Relaxed structures: P21/m MoTe2(001) on Pm-3m ScRh3(110)

5 cells of MoTe2(001) on 5 of ScRh3(110), with [120] along [1-1-2]; the film is strained by +1.5% and −4.7% in the plane and +2.7% along its normal. The learned potential PET-MAD placed the film on the substrate, for up to three pairs of terminations. DFT then relaxed up to 6 Å on each side of the interface, with the rest of the substrate held and the rest of the film rigid, and the same atoms of each slab alone.

The interface (20 Mo, 75 Rh, 25 Sc and 40 Te atoms), relaxed in r2SCAN+rVV10:
160
Lattice="-7.7817 5.5025 0 -3.8909 -11.005 0 0 0 38.4" pbc="T T F"
Sc -7.776 -8.252 6.556
Sc -3.886 -8.252 6.556
Rh -7.777 -5.506 6.588
Rh -3.886 -5.506 6.588
Sc -7.776 -2.75 6.556
Sc -3.886 -2.75 6.556
Rh -7.777 -0.003 6.588
Rh -3.886 -0.003 6.588
Sc -7.776 2.753 6.556
Rh -7.777 5.499 6.588
Rh -9.725 -6.869 7.824
Rh -5.834 -6.869 7.824
Rh -9.725 -4.141 7.823
Rh -5.834 -4.141 7.823
Rh -1.943 -4.141 7.823
Rh -9.725 -1.367 7.824
Rh -5.834 -1.367 7.824
Rh -1.943 -1.367 7.824
Rh -5.834 1.361 7.823
Rh -1.943 1.361 7.823
Rh -3.888 -8.255 9.175
Sc -7.781 -5.501 9.242
Sc -3.891 -5.501 9.242
Rh -7.779 -2.753 9.175
Rh -3.888 -2.753 9.175
Sc -7.781 0.001 9.242
Sc -3.891 0.001 9.242
Sc 0 0.001 9.242
Rh -7.779 2.75 9.175
Rh -3.888 2.75 9.175
Rh -5.836 -9.628 10.578
Rh -5.837 -6.886 10.577
Rh -9.727 -4.125 10.578
Rh -5.836 -4.125 10.578
Rh -1.945 -4.125 10.578
Rh -9.727 -1.383 10.577
Rh -5.837 -1.383 10.577
Rh -1.946 -1.383 10.577
Rh -5.836 1.377 10.578
Rh -5.837 4.119 10.577
Sc -3.891 -8.254 11.95
Rh -7.782 -5.502 11.95
Rh -3.891 -5.502 11.95
Sc -7.782 -2.751 11.95
Sc -3.891 -2.751 11.95
Rh -7.782 0 11.95
Rh -3.891 0 11.95
Rh 0 0 11.95
Sc -7.782 2.751 11.95
Sc -3.891 2.751 11.95
Rh -5.836 -6.878 13.326
Rh -9.727 -4.127 13.326
Rh -5.836 -4.127 13.326
Rh -1.945 -4.127 13.326
Rh -9.727 -1.376 13.326
Rh -5.836 -1.376 13.326
Rh -1.945 -1.376 13.326
Rh -5.836 1.376 13.326
Rh -1.945 1.376 13.326
Rh -5.836 4.127 13.326
Sc -3.902 -10.995 14.742
Rh -7.785 -8.25 14.667
Rh -3.914 -8.244 14.725
Sc -7.792 -5.505 14.674
Sc -3.897 -5.501 14.708
Rh -7.807 -2.748 14.68
Rh -3.87 -2.743 14.687
Sc -7.784 -0.006 14.745
Sc -3.882 0.014 14.749
Rh -7.807 2.745 14.685
Rh -5.831 -4.082 15.988
Rh -5.831 -1.391 16.029
Rh -5.867 4.11 16.014
Rh -5.824 -9.604 16.099
Rh -5.824 -6.852 16.106
Rh -9.782 -4.087 16.074
Rh -1.936 -4.11 16.054
Rh -9.766 -1.384 16.063
Rh -1.926 -1.368 16.083
Rh -5.848 1.377 16.071
Rh -7.826 -5.476 17.303
Rh -3.876 -5.442 17.438
Sc -7.86 -2.7 17.434
Sc -3.882 2.711 17.358
Sc -7.771 2.772 17.42
Rh -3.89 -10.991 17.526
Sc -3.824 -2.742 17.451
Rh -7.773 0.003 17.488
Rh -3.938 -0.029 17.47
Sc -3.97 -8.24 17.568
Rh -5.974 -4.381 18.556
Rh -9.567 -6.766 18.653
Rh -1.89 -4.147 18.73
Rh -5.865 -1.562 18.702
Rh -1.973 -1.354 18.787
Rh -9.837 -1.269 18.806
Rh -5.846 1.459 18.809
Rh -9.551 -4.154 18.923
Rh -2.073 1.29 18.876
Rh -6.691 -6.87 19.358
Te -4.385 -6.564 20.448
Te -3.891 -9.841 20.487
Te -7.193 3.209 20.465
Te -5.405 -3.249 20.714
Te -6.304 -0.123 20.744
Te -8.256 -5.432 20.951
Te -3.511 2.182 20.969
Te -9.021 -2.246 21.117
Te -1.974 -4.412 21.288
Te -2.766 -1.142 21.267
Mo -10.648 -5.913 22.452
Mo -5.963 1.842 22.538
Mo -3.632 -8.084 22.555
Mo -6.236 -6.841 22.608
Mo -4.346 -4.9 22.583
Mo -5.145 -1.485 22.725
Mo -1.603 0.895 22.703
Mo -7.081 -3.477 22.765
Mo -7.864 -0.251 22.845
Mo -8.594 3.03 22.788
Te -8.682 -7.194 23.997
Te -9.521 -3.969 24.086
Te -2.498 -6.176 24.219
Te -3.241 -2.874 24.224
Te -4.027 0.545 24.156
Te -5.311 -8.293 24.662
Te -6.058 -5.073 24.66
Te -0.531 -0.579 24.673
Te -6.812 -1.756 24.817
Te -7.488 1.598 24.755
Te -8.74 -5.467 27.809
Te -2.514 -4.367 27.809
Te -9.518 -2.166 27.809
Te -3.292 -1.065 27.809
Te -4.071 2.236 27.809
Te -4.444 -9.879 28.394
Te -5.222 -6.578 28.394
Te -6.001 -3.276 28.394
Te -6.779 0.025 28.394
Te -7.557 3.327 28.394
Mo -9.015 -7.282 29.784
Mo -2.789 -6.182 29.784
Mo -9.793 -3.981 29.784
Mo -3.567 -2.88 29.784
Mo -4.346 0.421 29.784
Mo -6.365 -8.564 29.982
Mo -7.144 -5.263 29.982
Mo -7.922 -1.961 29.982
Mo -1.696 -0.861 29.982
Mo -8.7 1.34 29.982
Te -3.934 -8.175 31.387
Te -10.938 -5.974 31.387
Te -4.712 -4.873 31.387
Te -5.49 -1.572 31.387
Te -6.268 1.73 31.387
Te -7.423 -7.076 31.953
Te -8.201 -3.775 31.953
Te -1.976 -2.674 31.953
Te -8.979 -0.473 31.953
Te -2.754 0.627 31.953

The strained slab of P21/m MoTe2(001) alone (20 Mo and 40 Te atoms), relaxed in r2SCAN+rVV10:
60
Lattice="-7.7817 5.5025 0 -3.8909 -11.005 0 0 0 25.6" pbc="T T F"
Te -3.984 -9.88 7.142
Te -4.763 -6.579 7.142
Te -5.541 -3.277 7.142
Te -6.319 0.024 7.142
Te -7.097 3.326 7.142
Te -8.308 -5.458 7.714
Te -2.083 -4.357 7.714
Te -9.086 -2.156 7.714
Te -2.861 -1.056 7.714
Te -3.639 2.246 7.714
Mo -3.725 -8.07 9.11
Mo -10.729 -5.87 9.11
Mo -4.503 -4.769 9.11
Mo -5.281 -1.467 9.11
Mo -6.059 1.834 9.11
Mo -6.377 -6.819 9.306
Mo -7.155 -3.517 9.306
Mo -0.93 -2.417 9.306
Mo -7.933 -0.216 9.306
Mo -1.708 0.885 9.306
Te -8.802 -7.228 10.69
Te -2.577 -6.127 10.69
Te -9.58 -3.926 10.69
Te -3.355 -2.826 10.69
Te -4.133 0.476 10.69
Te -5.327 -8.308 11.277
Te -6.106 -5.006 11.277
Te -6.884 -1.705 11.277
Te -0.658 -0.604 11.277
Te -7.662 1.597 11.277
Te -8.581 -5.353 14.286
Te -2.355 -4.253 14.286
Te -9.359 -2.052 14.286
Te -3.134 -0.951 14.286
Te -3.912 2.35 14.286
Te -4.285 -9.765 14.871
Te -5.063 -6.464 14.871
Te -5.842 -3.162 14.871
Te -6.62 0.139 14.871
Te -7.398 3.441 14.871
Mo -8.856 -7.169 16.261
Mo -2.63 -6.068 16.261
Mo -9.634 -3.867 16.261
Mo -3.408 -2.767 16.261
Mo -4.187 0.535 16.261
Mo -6.206 -8.45 16.459
Mo -6.985 -5.149 16.459
Mo -7.763 -1.847 16.459
Mo -1.537 -0.747 16.459
Mo -8.541 1.454 16.459
Te -3.775 -8.061 17.864
Te -10.778 -5.86 17.864
Te -4.553 -4.759 17.864
Te -5.331 -1.458 17.864
Te -6.109 1.844 17.864
Te -7.264 -6.962 18.43
Te -8.042 -3.661 18.43
Te -1.817 -2.56 18.43
Te -8.821 -0.359 18.43
Te -2.595 0.741 18.43

The interface (20 Mo, 75 Rh, 25 Sc and 40 Te atoms), relaxed in r2SCAN+rVV10:
160
Lattice="-7.7817 5.5025 0 -3.8909 -11.005 0 0 0 38.4" pbc="T T F"
Sc -7.776 -8.252 6.556
Sc -3.886 -8.252 6.556
Rh -7.777 -5.506 6.588
Rh -3.886 -5.506 6.588
Sc -7.776 -2.75 6.556
Sc -3.886 -2.75 6.556
Rh -7.777 -0.003 6.588
Rh -3.886 -0.003 6.588
Sc -7.776 2.753 6.556
Rh -7.777 5.499 6.588
Rh -9.725 -6.869 7.824
Rh -5.834 -6.869 7.824
Rh -9.725 -4.141 7.824
Rh -5.834 -4.141 7.824
Rh -1.943 -4.141 7.824
Rh -9.725 -1.367 7.824
Rh -5.834 -1.367 7.824
Rh -1.943 -1.367 7.824
Rh -5.834 1.361 7.824
Rh -1.943 1.361 7.824
Rh -3.888 -8.255 9.175
Sc -7.781 -5.501 9.243
Sc -3.891 -5.501 9.243
Rh -7.779 -2.753 9.175
Rh -3.888 -2.753 9.175
Sc -7.781 0.001 9.243
Sc -3.891 0.001 9.243
Sc 0 0.001 9.243
Rh -7.779 2.75 9.175
Rh -3.888 2.75 9.175
Rh -5.836 -9.628 10.578
Rh -5.837 -6.886 10.578
Rh -9.727 -4.125 10.578
Rh -5.836 -4.125 10.578
Rh -1.945 -4.125 10.578
Rh -9.727 -1.383 10.578
Rh -5.837 -1.383 10.578
Rh -1.946 -1.383 10.578
Rh -5.836 1.377 10.578
Rh -5.837 4.119 10.578
Sc -3.891 -8.254 11.95
Rh -7.782 -5.502 11.95
Rh -3.891 -5.502 11.95
Sc -7.782 -2.751 11.95
Sc -3.891 -2.751 11.95
Rh -7.782 0 11.95
Rh -3.891 0 11.95
Rh 0 0 11.95
Sc -7.782 2.751 11.95
Sc -3.891 2.751 11.95
Rh -5.836 -6.878 13.326
Rh -9.727 -4.127 13.326
Rh -5.836 -4.127 13.326
Rh -1.945 -4.127 13.326
Rh -9.727 -1.376 13.326
Rh -5.836 -1.376 13.326
Rh -1.945 -1.376 13.326
Rh -5.836 1.376 13.326
Rh -1.945 1.376 13.326
Rh -5.836 4.127 13.326
Rh -3.911 -8.261 14.69
Rh -7.759 -8.246 14.68
Sc -7.782 -5.495 14.745
Sc -3.886 -5.501 14.708
Rh -7.757 -2.755 14.683
Rh -3.863 -2.761 14.726
Sc -7.774 0.005 14.671
Sc -3.877 -0.01 14.743
Rh -7.78 2.747 14.671
Sc -0.008 -0.013 14.752
Rh -9.735 -4.107 16.036
Rh -9.735 -1.423 15.979
Rh -5.81 1.392 16.011
Rh -9.717 -6.878 16.073
Rh -5.847 -6.897 16.053
Rh -1.957 -4.156 16.118
Rh -5.801 -4.117 16.067
Rh -5.782 -1.423 16.064
Rh -1.952 -1.399 16.108
Rh -1.96 1.372 16.083
Rh -7.729 -0.034 17.298
Rh -3.929 -5.562 17.437
Sc -7.707 -2.804 17.448
Sc -3.913 2.737 17.395
Sc -7.781 2.801 17.369
Sc -3.96 -8.266 17.47
Rh -11.628 -5.465 17.481
Rh -7.795 -5.504 17.485
Rh -3.893 -0.009 17.515
Sc -3.806 -2.764 17.572
Rh -9.609 -1.116 18.529
Rh -5.911 -6.854 18.735
Rh -9.686 -3.976 18.723
Rh -5.998 1.279 18.66
Rh -5.735 -4.222 18.817
Rh -1.944 1.356 18.794
Rh -5.819 4.074 18.832
Rh -5.967 -1.33 18.868
Rh -1.812 -1.286 18.891
Rh -8.866 1.347 19.349
Te -4.359 2.265 20.379
Te -3.378 -4.449 20.47
Te -3.884 -1.196 20.485
Te -10.102 -2.224 20.691
Te -9.327 -5.382 20.846
Te -7.257 -0.072 20.932
Te -8.11 3.287 20.938
Te -6.526 -3.289 21.158
Te -4.966 -9.841 21.253
Te -5.784 -6.597 21.295
Mo -4.867 0.41 22.433
Mo -5.617 3.495 22.494
Mo -3.403 -6.138 22.593
Mo -1.492 -4.202 22.594
Mo -4.12 -2.926 22.564
Mo -2.231 -0.892 22.658
Mo -6.939 -8.555 22.782
Mo -10.447 -3.808 22.762
Mo -8.436 -1.98 22.758
Mo -7.693 -5.255 22.858
Te -6.84 1.666 24.011
Te -5.994 -1.521 24.093
Te -7.547 4.968 24.055
Te -5.266 -4.836 24.222
Te -4.56 -8.103 24.292
Te -2.391 -2.702 24.627
Te -8.057 -7.125 24.741
Te -9.469 -0.416 24.672
Te -3.285 0.554 24.654
Te -8.712 -3.715 24.817
Te -3.52 -9.66 27.79
Te -4.298 -6.359 27.79
Te -5.077 -3.057 27.79
Te -5.855 0.244 27.79
Te -6.633 3.546 27.79
Te -7.033 -8.555 28.37
Te -7.811 -5.254 28.37
Te -1.585 -4.153 28.37
Te -8.589 -1.952 28.37
Te -2.364 -0.852 28.37
Mo -3.242 -7.845 29.763
Mo -10.245 -5.644 29.763
Mo -4.02 -4.544 29.763
Mo -4.798 -1.242 29.763
Mo -5.576 2.059 29.763
Mo -5.116 -9.87 29.954
Mo -5.894 -6.569 29.954
Mo -6.672 -3.267 29.954
Mo -7.45 0.034 29.954
Mo -8.228 3.336 29.954
Te -8.327 -6.961 31.371
Te -2.102 -5.86 31.371
Te -9.105 -3.659 31.371
Te -2.88 -2.559 31.371
Te -3.658 0.743 31.371
Te -4.839 -8.055 31.924
Te -5.617 -4.753 31.924
Te -6.395 -1.452 31.924
Te -0.17 -0.351 31.924
Te -7.174 1.85 31.924

The strained slab of P21/m MoTe2(001) alone (20 Mo and 40 Te atoms), relaxed in r2SCAN+rVV10:
60
Lattice="-7.7817 5.5025 0 -3.8909 -11.005 0 0 0 25.6" pbc="T T F"
Te -9.184 -5.529 7.125
Te -2.959 -4.429 7.125
Te -9.962 -2.228 7.124
Te -3.737 -1.127 7.124
Te -4.515 2.174 7.124
Te -4.854 -9.943 7.692
Te -5.633 -6.642 7.691
Te -6.411 -3.34 7.692
Te -7.189 -0.039 7.692
Te -7.967 3.262 7.692
Mo -3.211 -6.244 9.098
Mo -10.215 -4.042 9.098
Mo -3.989 -2.941 9.098
Mo -4.767 0.36 9.098
Mo -5.545 3.661 9.098
Mo -6.791 -8.586 9.278
Mo -7.568 -5.285 9.278
Mo -8.347 -1.983 9.278
Mo -2.121 -0.884 9.278
Mo -9.125 1.318 9.278
Te -4.369 -8.188 10.676
Te -5.147 -4.886 10.675
Te -5.925 -1.585 10.676
Te -6.703 1.717 10.675
Te -7.481 5.018 10.675
Te -7.812 -7.098 11.254
Te -8.59 -3.797 11.254
Te -2.365 -2.696 11.254
Te -9.368 -0.495 11.254
Te -3.142 0.606 11.254
Te -4.101 -6.379 14.292
Te -11.104 -4.178 14.292
Te -4.879 -3.077 14.292
Te -5.657 0.224 14.292
Te -6.435 3.526 14.292
Te -6.835 -8.575 14.872
Te -7.613 -5.274 14.872
Te -8.391 -1.972 14.872
Te -2.166 -0.872 14.872
Te -9.169 1.329 14.872
Mo -3.044 -7.865 16.265
Mo -10.048 -5.664 16.265
Mo -3.822 -4.564 16.265
Mo -4.6 -1.262 16.265
Mo -5.379 2.039 16.265
Mo -4.918 -9.89 16.457
Mo -5.696 -6.589 16.457
Mo -6.474 -3.287 16.457
Mo -7.252 0.014 16.457
Mo -8.03 3.316 16.457
Te -8.129 -6.98 17.873
Te -8.907 -3.679 17.873
Te -2.682 -2.579 17.873
Te -9.686 -0.377 17.873
Te -3.46 0.723 17.873
Te -4.641 -8.074 18.427
Te -5.419 -4.773 18.427
Te -6.198 -1.471 18.427
Te -6.976 1.83 18.427
Te -7.754 5.132 18.427

The interface (20 Mo, 75 Rh, 25 Sc and 40 Te atoms), relaxed in r2SCAN+rVV10:
160
Lattice="-7.7817 5.5025 0 -3.8909 -11.005 0 0 0 40.32" pbc="T T F"
Rh -5.837 -9.594 7.456
Rh -5.835 -6.916 7.456
Rh -9.728 -4.091 7.456
Rh -5.837 -4.091 7.456
Rh -1.946 -4.091 7.456
Rh -9.725 -1.414 7.456
Rh -5.835 -1.414 7.456
Rh -1.944 -1.414 7.456
Rh -5.837 1.411 7.456
Rh -5.835 4.089 7.456
Rh -7.781 -8.252 8.649
Rh -3.89 -8.252 8.649
Rh -7.781 -2.749 8.649
Rh -3.89 -2.749 8.649
Rh -7.781 2.753 8.649
Sc -11.67 -5.498 8.691
Sc -7.779 -5.498 8.691
Sc -3.888 -5.498 8.691
Sc -7.779 0.005 8.691
Sc -3.888 0.005 8.691
Rh -9.726 -6.861 10.069
Rh -5.835 -6.861 10.069
Rh -9.726 -4.141 10.069
Rh -5.835 -4.141 10.069
Rh -1.944 -4.141 10.069
Rh -9.726 -1.358 10.069
Rh -5.835 -1.358 10.069
Rh -1.945 -1.358 10.069
Rh -5.835 1.361 10.069
Rh -1.944 1.361 10.069
Rh -3.89 -11.003 11.446
Sc -7.78 -8.248 11.428
Sc -3.889 -8.248 11.428
Rh -7.781 -5.5 11.446
Rh -3.89 -5.5 11.446
Sc -7.78 -2.746 11.428
Sc -3.889 -2.746 11.428
Rh -7.781 0.002 11.446
Rh -3.89 0.002 11.446
Sc -7.78 2.757 11.428
Rh -5.836 -6.878 12.806
Rh -9.727 -4.127 12.806
Rh -5.836 -4.127 12.806
Rh -1.945 -4.127 12.806
Rh -9.727 -1.376 12.806
Rh -5.836 -1.376 12.806
Rh -1.945 -1.376 12.806
Rh -5.836 1.376 12.806
Rh -1.945 1.376 12.806
Rh -5.836 4.127 12.806
Rh -3.891 -8.254 14.182
Sc -7.782 -5.502 14.182
Sc -3.891 -5.502 14.182
Rh -7.782 -2.751 14.182
Rh -3.891 -2.751 14.182
Sc -7.782 0 14.182
Sc -3.891 0 14.182
Sc 0 0 14.182
Rh -7.782 2.751 14.182
Rh -3.891 2.751 14.182
Rh -9.725 -4.109 15.518
Rh -9.734 -1.395 15.529
Rh -5.87 -6.878 15.557
Rh -5.827 -4.107 15.558
Rh -1.935 -4.123 15.555
Rh -5.814 -1.4 15.555
Rh -1.93 -1.392 15.567
Rh -5.831 1.4 15.562
Rh -1.977 1.386 15.557
Rh -5.834 4.123 15.564
Sc -3.96 -8.25 16.861
Rh -7.775 -5.494 16.938
Rh -3.921 -5.478 16.923
Sc -3.814 -2.751 16.912
Rh -7.763 0.007 16.892
Rh -3.871 -0.009 16.913
Rh -0.016 -0.015 16.913
Sc -3.904 2.744 16.948
Sc -7.79 2.753 16.917
Sc -7.751 -2.746 16.957
Rh -9.731 -4.105 18.173
Rh -9.789 -1.404 18.186
Rh -5.821 -9.593 18.318
Rh -5.865 -6.89 18.331
Rh -5.8 -4.113 18.294
Rh -5.74 -1.441 18.301
Rh -5.851 1.374 18.312
Rh -5.82 4.073 18.326
Rh -1.93 -4.099 18.351
Rh -1.897 -1.415 18.374
Sc -7.844 -0.328 19.399
Sc -11.518 -5.409 19.515
Sc -3.854 0.049 19.509
Rh -3.822 -8.212 19.588
Sc -3.827 -5.47 19.573
Sc -7.902 -5.423 19.575
Rh -7.686 2.653 19.695
Rh -7.728 -8.234 19.798
Rh -4.006 -2.78 19.765
Rh -9.041 -2.813 20.365
Te -6.622 -2.405 21.303
Te -5.504 -9.015 21.415
Te -0.817 -1.428 21.693
Te -5.955 -5.708 21.783
Te -7.585 0.973 21.86
Te -2.602 -6.794 22.101
Te -9.622 -4.706 22.117
Te -4.946 3.096 22.224
Te -3.421 -3.509 22.271
Te -4.186 -0.261 22.389
Mo -4.29 -10.489 23.536
Mo -4.962 -7.437 23.59
Mo -5.863 -3.72 23.598
Mo -8.452 -2.672 23.642
Mo -6.543 -0.781 23.636
Mo -7.395 2.857 23.721
Mo -7.661 -5.961 23.796
Mo -3.057 1.79 23.789
Mo -2.272 -1.6 23.886
Mo -9.283 0.722 23.851
Te -3.052 -8.594 25.143
Te -3.988 -5.279 25.104
Te -10.109 -6.271 25.224
Te -5.504 1.344 25.196
Te -4.697 -1.968 25.334
Te -7.452 -4.1 25.708
Te -8.242 -0.903 25.705
Te -1.936 0.299 25.749
Te -6.594 -7.428 25.757
Te -1.181 -3.048 25.867
Te -3.053 -6.76 28.859
Te -10.057 -4.559 28.859
Te -3.831 -3.458 28.859
Te -4.609 -0.157 28.859
Te -5.388 3.145 28.859
Te -5.761 -8.971 29.444
Te -6.539 -5.669 29.444
Te -7.317 -2.368 29.444
Te -1.092 -1.267 29.444
Te -8.096 0.934 29.444
Mo -3.328 -8.575 30.834
Mo -10.332 -6.374 30.834
Mo -4.106 -5.274 30.834
Mo -4.884 -1.972 30.834
Mo -5.662 1.329 30.834
Mo -7.682 -7.656 31.032
Mo -8.46 -4.354 31.032
Mo -2.235 -3.254 31.032
Mo -9.239 -1.053 31.032
Mo -3.013 0.048 31.032
Te -4.473 -10.568 32.437
Te -5.251 -7.266 32.437
Te -6.029 -3.965 32.437
Te -6.807 -0.663 32.437
Te -7.585 2.638 32.437
Te -8.74 -6.168 33.003
Te -2.515 -5.067 33.003
Te -9.518 -2.866 33.003
Te -3.293 -1.766 33.003
Te -4.071 1.536 33.003
